Relaxed crystal structures

Al2RhO5 (P4/mmm), relaxed in r2SCAN:
{"group": "P4/mmm", "cell": {"a": 3.487, "c": 7.247}, "sites": [["Al", "2g", 0, 0, 0.269], ["Rh", "1c", 0.5, 0.5, 0], ["O", "1b", 0, 0, 0.5], ["O", "4i", 0, 0.5, 0.1693]]}

Al2RhO5 (Pnnm), relaxed in r2SCAN:
{"group": "Pnnm", "cell": {"a": 7.762, "b": 8.189, "c": 5.95}, "sites": [["Rh", "4e", 0, 0, 0.2481], ["Al", "4g", 0.3647, 0.1133, 0.5], ["Al", "4g", 0.2439, 0.2351, 0], ["O", "4g", 0.4218, 0.3614, 0.5], ["O", "4g", 0.4339, 0.3548, 0], ["O", "4g", 0.0947, 0.3907, 0], ["O", "8h", 0.2334, 0.1203, 0.2503]]}

Al2RhO5 (C2/c), relaxed in r2SCAN:
{"group": "I2/a", "cell": {"a": 12.257, "b": 4.762, "c": 5.158, "beta": 103.23}, "sites": [["Rh", "4a", 0, 0, 0], ["Al", "8f", 0.8087, -0.0008, 0.2496], ["O", "8f", 0.0519, 0.3407, 0.1998], ["O", "8f", 0.8394, 0.3389, 0.4267], ["O", "4e", 0.25, 0.3065, 0]]}

Al2RhO5 (C2/c), relaxed in r2SCAN:
{"group": "C2/c", "cell": {"a": 9.494, "b": 5.022, "c": 6.811, "beta": 111.32}, "sites": [["Rh", "4a", 0, 0, 0], ["Al", "8f", 0.1288, 0.4863, 0.2131], ["O", "8f", 0.9164, 0.3562, 0.0551], ["O", "8f", 0.8055, 0.8394, 0.8393], ["O", "4e", 0, 0.7942, 0.25]]}

Al2RhO5 (C2/c), relaxed in r2SCAN:
{"group": "I2/a", "cell": {"a": 59.969, "b": 4.737, "c": 5.172, "beta": 93.64}, "sites": [["Rh", "4a", 0, 0, 0], ["Rh", "8f", 0.958, -0.0003, 0.3126], ["Rh", "8f", 0.9164, -0.003, 0.6264], ["Al", "8f", 0.8779, 0.0013, 0.9491], ["Al", "8f", 0.8544, 0.5024, 0.997], ["Al", "8f", 0.8199, 0.4994, 0.3382], ["Al", "8f", 0.7963, 0, 0.3858], ["Al", "8f", 0.7618, -0.0002, 0.7262], ["O", "8f", 0.9883, 0.6699, 0.811], ["O", "8f", 0.9697, 0.3323, 0.4994], ["O", "8f", 0.9466, 0.6648, 0.1279], ["O", "8f", 0.9277, 0.3324, 0.813], ["O", "8f", 0.9055, 0.6597, 0.4466], ["O", "8f", 0.8843, 0.339, 0.1163], ["O", "8f", 0.8659, 0.8066, 0.2218], ["O", "8f", 0.8484, 0.1554, 0.8424], ["O", "8f", 0.8258, 0.8464, 0.4934], ["O", "8f", 0.8081, 0.3068, 0.6121], ["O", "8f", 0.7903, 0.6534, 0.2308], ["O", "8f", 0.7678, 0.3465, 0.8813], ["O", "4e", 0.25, 0.1932, 0]]}

Al2RhO5 (P21/c), relaxed in r2SCAN:
{"group": "P2_1/c", "cell": {"a": 17.101, "b": 4.89, "c": 7.042, "beta": 87.84}, "sites": [["Rh", "4e", 0.0286, 0.251, 0.0861], ["Rh", "4e", 0.1746, 0.7523, 0.5168], ["Al", "4e", 0.2205, 0.2485, 0.698], ["Al", "4e", 0.3399, 0.247, 0.9526], ["Al", "4e", 0.3645, 0.7518, 0.149], ["Al", "4e", 0.4867, 0.749, 0.4028], ["O", "4e", 0.0276, 0.0787, 0.3353], ["O", "4e", 0.0737, 0.5805, 0.4697], ["O", "4e", 0.1298, 0.0824, 0.6324], ["O", "4e", 0.1775, 0.5789, 0.7648], ["O", "4e", 0.2322, 0.1094, 0.9388], ["O", "4e", 0.2778, 0.5523, 0.0824], ["O", "4e", 0.3252, 0.0991, 0.2138], ["O", "4e", 0.3803, 0.5997, 0.3889], ["O", "4e", 0.4259, 0.055, 0.5259], ["O", "4e", 0.4719, 0.5988, 0.6627]]}

Al2RhO5 (P-1), relaxed in r2SCAN:
{"group": "P-1", "cell": {"a": 7.448, "b": 8.059, "c": 5.872, "alpha": 89.89, "beta": 102.83, "gamma": 105.78}, "sites": [["Rh", "2i", 0.3174, 0.7044, 0.455], ["Rh", "2i", 0.306, 0.7042, 0.9533], ["Al", "2i", 0.1167, 0.3866, 0.634], ["Al", "2i", 0.0995, 0.914, 0.1577], ["Al", "2i", 0.2799, 0.0595, 0.6974], ["Al", "2i", 0.2817, 0.3292, 0.1811], ["O", "2i", 0.0993, 0.1373, 0.1222], ["O", "2i", 0.1171, 0.6815, 0.1671], ["O", "2i", 0.2756, 0.453, 0.9329], ["O", "2i", 0.2763, 0.9347, 0.9464], ["O", "2i", 0.0956, 0.1609, 0.6661], ["O", "2i", 0.1104, 0.6245, 0.6315], ["O", "2i", 0.2796, 0.4481, 0.4331], ["O", "2i", 0.2864, 0.9438, 0.4462], ["O", "2i", 0.5029, 0.2671, 0.2422], ["O", "2i", 0.4999, 0.2359, 0.7567]]}

Al2RhO5 (Cmcm), relaxed in r2SCAN:
{"group": "Cmcm", "cell": {"a": 3.607, "b": 9.474, "c": 9.737}, "sites": [["Rh", "4c", 0, 0.1868, 0.25], ["Al", "8f", 0, 0.1386, 0.558], ["O", "4c", 0, 0.7684, 0.25], ["O", "8f", 0, 0.0467, 0.1092], ["O", "8f", 0, 0.3112, 0.0712]]}

Al2RhO5 (P21/c), relaxed in r2SCAN:
{"group": "P2_1/c", "cell": {"a": 9.084, "b": 4.905, "c": 7.03, "beta": 110.04}, "sites": [["Rh", "4e", 0.1468, 0.7496, 0.2912], ["Al", "4e", 0.2357, 0.2466, 0.516], ["Al", "4e", 0.4775, 0.2461, 0.8897], ["O", "4e", 0.0533, 0.0772, 0.3592], ["O", "4e", 0.1523, 0.5778, 0.5419], ["O", "4e", 0.2597, 0.1103, 0.7693], ["O", "4e", 0.3516, 0.5508, 0.9585], ["O", "4e", 0.4469, 0.1009, 0.1356]]}

Al2RhO5 (P21/c), relaxed in r2SCAN:
{"group": "P2_1/c", "cell": {"a": 23.939, "b": 4.739, "c": 5.17, "beta": 91.18}, "sites": [["Al", "4e", 0.0431, 0, 0.3212], ["Al", "4e", 0.1022, 0.5006, 0.2619], ["Al", "4e", 0.1884, 0.0024, 0.4035], ["Al", "4e", 0.2472, 0.5012, 0.3439], ["Rh", "4e", 0.3436, 0.0029, 0.5019], ["Rh", "4e", 0.4475, 0.4998, 0.6668], ["O", "4e", 0.0281, 0.1533, 0.6692], ["O", "4e", 0.0727, 0.6932, 0.5416], ["O", "4e", 0.117, 0.1536, 0.4141], ["O", "4e", 0.1735, 0.6554, 0.2519], ["O", "4e", 0.2172, 0.1934, 0.1225], ["O", "4e", 0.2631, 0.6609, 0.0078], ["O", "4e", 0.3162, 0.1595, 0.8278], ["O", "4e", 0.3717, 0.6673, 0.6823], ["O", "4e", 0.4191, 0.1649, 0.4878], ["O", "4e", 0.4765, 0.6664, 0.3469]]}
